Relaxed structures: P63mc CdSe(10-10) on P63/mmc BaAgP(10-10)

4 cells of CdSe(10-10) on 3 of BaAgP(10-10), with [1-210] along [0001]; the film is strained by +2.4% and −4.6% in the plane and +1.0% along its normal. The learned potential PET-MAD placed the film on the substrate, for up to three pairs of terminations. DFT then relaxed up to 6 Å on each side of the interface, with the rest of the substrate held and the rest of the film rigid, and the same atoms of each slab alone.

The interface (36 Ag, 36 Ba, 48 Cd, 36 P and 48 Se atoms), relaxed in r2SCAN+rVV10:
204
Lattice="0 8.8647 0 -13.4512 0 0 0 0 60.48" pbc="T T F"
Ag -11.208 6.646 7.375
Ag -6.724 6.646 7.375
Ag -2.241 6.646 7.375
P -13.449 6.645 8.34
P -8.966 6.645 8.34
P -4.482 6.645 8.34
Ba -11.205 0.033 9.655
Ba -6.721 0.033 9.655
Ba -2.237 0.033 9.655
Ba -11.21 4.402 9.656
Ba -6.726 4.402 9.656
Ba -2.243 4.402 9.656
P -8.967 2.22 10.88
P -4.483 2.22 10.88
P 0 2.22 10.88
Ag -8.969 6.648 10.914
Ag -4.485 6.648 10.914
Ag -0.002 6.648 10.914
Ag -11.205 2.215 12.231
Ag -6.721 2.215 12.231
Ag -2.237 2.215 12.231
P -11.211 6.653 12.183
P -6.727 6.653 12.183
P -2.243 6.653 12.183
Ba -8.967 0 13.51
Ba -4.484 0 13.51
Ba 0 0 13.51
Ba -8.967 4.432 13.51
Ba -4.484 4.432 13.51
Ba 0 4.432 13.51
P -11.209 2.216 14.804
P -6.726 2.216 14.804
P -2.242 2.216 14.804
Ag -11.209 6.649 14.804
Ag -6.726 6.649 14.804
Ag -2.242 6.649 14.804
Ag -8.967 2.216 16.098
Ag -4.484 2.216 16.098
Ag 0 2.216 16.098
P -8.967 6.649 16.098
P -4.484 6.649 16.098
P 0 6.649 16.098
Ba -11.209 0 17.393
Ba -6.726 0 17.393
Ba -2.242 0 17.393
Ba -11.209 4.432 17.393
Ba -6.726 4.432 17.393
Ba -2.242 4.432 17.393
P -8.967 2.216 18.687
P -4.484 2.216 18.687
P 0 2.216 18.687
Ag -8.967 6.649 18.687
Ag -4.484 6.649 18.687
Ag 0 6.649 18.687
Ag -11.209 2.216 19.981
Ag -6.726 2.216 19.981
Ag -2.242 2.216 19.981
P -11.209 6.649 19.981
P -6.726 6.649 19.981
P -2.242 6.649 19.981
Ba -8.967 0 21.276
Ba -4.484 0 21.276
Ba 0 0 21.276
Ba -8.967 4.432 21.276
Ba -4.484 4.432 21.276
Ba 0 4.432 21.276
P -11.209 2.216 22.57
P -6.726 2.216 22.57
P -2.242 2.216 22.57
Ag -11.209 6.649 22.57
Ag -6.726 6.649 22.57
Ag -2.242 6.649 22.57
Ag -8.967 2.216 23.864
Ag -4.484 2.216 23.864
Ag 0 2.216 23.864
P -8.967 6.649 23.864
P -4.484 6.649 23.864
P 0 6.649 23.864
Ba -11.209 0 25.159
Ba -6.726 0 25.159
Ba -2.242 0 25.159
Ba -11.209 4.432 25.159
Ba -6.726 4.432 25.159
Ba -2.242 4.432 25.159
P -4.505 2.213 26.428
Ag -13.428 6.692 26.441
Ag -4.498 6.66 26.416
P -13.412 2.224 26.462
P -8.978 2.235 26.548
Ag -8.97 6.671 26.461
Ag -2.231 2.241 27.561
Ag -6.727 2.15 27.73
P -2.244 6.66 27.719
Ag -11.223 2.137 27.811
P -6.724 6.632 27.774
P -11.2 6.655 27.795
Ba -4.462 4.51 28.957
Ba -0.067 4.588 28.996
Ba -4.383 8.817 28.988
Ba -8.948 4.531 29.077
Ba -8.938 8.715 29.242
Ba -0.117 8.812 29.189
P -2.223 2.322 29.995
P -6.574 2.037 30.28
P -11.226 2.016 30.406
Ag -8.89 2.321 31.274
Ag -4.256 2.317 31.317
Ag -0.078 2.526 31.297
Cd -6.024 0.459 32.51
Se -1.125 0.052 32.597
Cd -11.835 0.457 32.551
Se -1.485 4.699 32.584
Se -8.145 4.678 32.669
Se -8.541 0.047 32.921
Cd -12.447 4.605 33.306
Cd -5.627 4.682 33.301
Cd -1.988 2.289 33.751
Se -4.715 7.091 33.769
Se -11.513 6.939 33.954
Cd -1.985 6.895 34
Se -4.697 2.365 34.072
Cd -8.763 2.476 34.152
Cd -8.916 6.648 34.238
Se -11.4 2.468 34.289
Se -1.475 2.446 36.445
Cd -5.314 6.913 36.403
Cd -12.187 6.904 36.531
Se -7.997 2.455 36.635
Cd -5.37 2.453 36.632
Se -1.379 6.877 36.572
Cd -12.331 2.448 36.725
Se -7.967 6.867 36.653
Se -11.426 0.24 37.797
Cd -8.795 0.234 37.807
Se -4.701 0.24 37.797
Cd -2.07 0.234 37.807
Se -11.426 4.673 37.797
Cd -8.795 4.667 37.807
Se -4.701 4.673 37.797
Cd -2.07 4.667 37.807
Cd -12.157 0.24 40.336
Se -8.062 0.235 40.345
Cd -5.432 0.24 40.336
Se -1.336 0.235 40.345
Cd -12.157 4.673 40.336
Se -8.062 4.667 40.345
Cd -5.432 4.673 40.336
Se -1.336 4.667 40.345
Se -11.426 2.457 41.582
Cd -8.795 2.45 41.592
Se -4.701 2.457 41.582
Cd -2.07 2.45 41.592
Se -11.426 6.889 41.582
Cd -8.795 6.883 41.592
Se -4.701 6.889 41.582
Cd -2.07 6.883 41.592
Cd -12.157 2.457 44.121
Se -8.062 2.451 44.13
Cd -5.432 2.457 44.121
Se -1.336 2.451 44.13
Cd -12.157 6.889 44.121
Se -8.062 6.883 44.13
Cd -5.432 6.889 44.121
Se -1.336 6.883 44.13
Se -11.426 0.24 45.367
Cd -8.795 0.234 45.377
Se -4.701 0.24 45.367
Cd -2.07 0.234 45.377
Se -11.426 4.673 45.367
Cd -8.795 4.667 45.377
Se -4.701 4.673 45.367
Cd -2.07 4.667 45.377
Cd -12.157 0.24 47.906
Se -8.062 0.235 47.915
Cd -5.432 0.24 47.906
Se -1.336 0.235 47.915
Cd -12.157 4.673 47.906
Se -8.062 4.667 47.915
Cd -5.432 4.673 47.906
Se -1.336 4.667 47.915
Cd -8.845 2.45 49.094
Cd -2.119 2.45 49.094
Cd -8.845 6.882 49.094
Cd -2.119 6.882 49.094
Se -11.477 2.457 49.183
Se -4.751 2.457 49.183
Se -11.477 6.889 49.183
Se -4.751 6.889 49.183
Se -8.101 2.45 51.636
Se -1.375 2.45 51.636
Se -8.101 6.882 51.636
Se -1.375 6.882 51.636
Cd -12.141 2.45 51.787
Cd -5.416 2.45 51.787
Cd -12.141 6.883 51.787
Cd -5.416 6.883 51.787
Cd -9.284 0.233 52.297
Cd -2.558 0.233 52.297
Cd -9.284 4.665 52.297
Cd -2.558 4.665 52.297
Se -11.658 0.235 53.137
Se -4.932 0.235 53.137
Se -11.658 4.667 53.137
Se -4.932 4.667 53.137

The strained slab of P63mc CdSe(10-10) alone (48 Cd and 48 Se atoms), relaxed in r2SCAN+rVV10:
96
Lattice="0 8.8647 0 -13.4512 0 0 0 0 33.6" pbc="T T F"
Se -8.249 0.241 6.521
Se -1.516 0.242 6.519
Se -8.244 4.673 6.521
Se -1.523 4.674 6.519
Cd -12.595 0.241 7.361
Cd -5.875 0.241 7.36
Cd -12.6 4.676 7.359
Cd -5.871 4.674 7.361
Cd -8.729 2.459 7.869
Cd -2.003 2.456 7.869
Cd -8.728 6.888 7.869
Cd -2.004 6.891 7.867
Se -11.413 2.461 8.024
Se -4.689 2.457 8.023
Se -11.413 6.89 8.025
Se -4.69 6.893 8.023
Se -8.064 2.457 10.474
Se -1.337 2.456 10.475
Se -8.065 6.889 10.475
Se -1.338 6.889 10.473
Cd -12.158 2.46 10.562
Cd -5.433 2.46 10.563
Cd -12.159 6.892 10.564
Cd -5.434 6.893 10.563
Se -11.374 0.245 11.741
Se -4.648 0.245 11.741
Se -11.374 4.677 11.741
Se -4.648 4.677 11.741
Cd -8.743 0.239 11.752
Cd -2.017 0.239 11.752
Cd -8.743 4.671 11.752
Cd -2.017 4.671 11.752
Cd -12.105 0.245 14.281
Se -8.009 0.239 14.29
Cd -5.379 0.245 14.281
Se -1.283 0.239 14.29
Cd -12.105 4.677 14.281
Se -8.009 4.671 14.29
Cd -5.379 4.677 14.281
Se -1.283 4.671 14.29
Se -11.374 2.461 15.526
Cd -8.743 2.455 15.537
Se -4.648 2.461 15.526
Cd -2.017 2.455 15.537
Se -11.374 6.893 15.526
Cd -8.743 6.887 15.537
Se -4.648 6.893 15.526
Cd -2.017 6.887 15.537
Cd -12.105 2.461 18.066
Se -8.009 2.455 18.075
Cd -5.379 2.461 18.066
Se -1.283 2.455 18.075
Cd -12.105 6.893 18.066
Se -8.009 6.888 18.075
Cd -5.379 6.893 18.066
Se -1.283 6.888 18.075
Se -11.374 0.245 19.311
Cd -8.743 0.239 19.322
Se -4.648 0.245 19.311
Cd -2.017 0.239 19.322
Se -11.374 4.677 19.311
Cd -8.743 4.671 19.322
Se -4.648 4.677 19.311
Cd -2.017 4.671 19.322
Cd -12.105 0.245 21.851
Se -8.009 0.239 21.86
Cd -5.379 0.245 21.851
Se -1.283 0.239 21.86
Cd -12.105 4.677 21.851
Se -8.009 4.671 21.86
Cd -5.379 4.677 21.851
Se -1.283 4.671 21.86
Cd -8.792 2.454 23.039
Cd -2.067 2.454 23.039
Cd -8.792 6.886 23.039
Cd -2.067 6.886 23.039
Se -11.424 2.461 23.128
Se -4.699 2.461 23.128
Se -11.424 6.893 23.128
Se -4.699 6.893 23.128
Se -8.049 2.454 25.581
Se -1.323 2.454 25.581
Se -8.049 6.886 25.581
Se -1.323 6.886 25.581
Cd -12.089 2.455 25.732
Cd -5.363 2.455 25.732
Cd -12.089 6.887 25.732
Cd -5.363 6.887 25.732
Cd -9.232 0.237 26.241
Cd -2.506 0.237 26.241
Cd -9.232 4.67 26.241
Cd -2.506 4.67 26.241
Se -11.605 0.239 27.081
Se -4.88 0.239 27.081
Se -11.605 4.672 27.081
Se -4.88 4.672 27.081
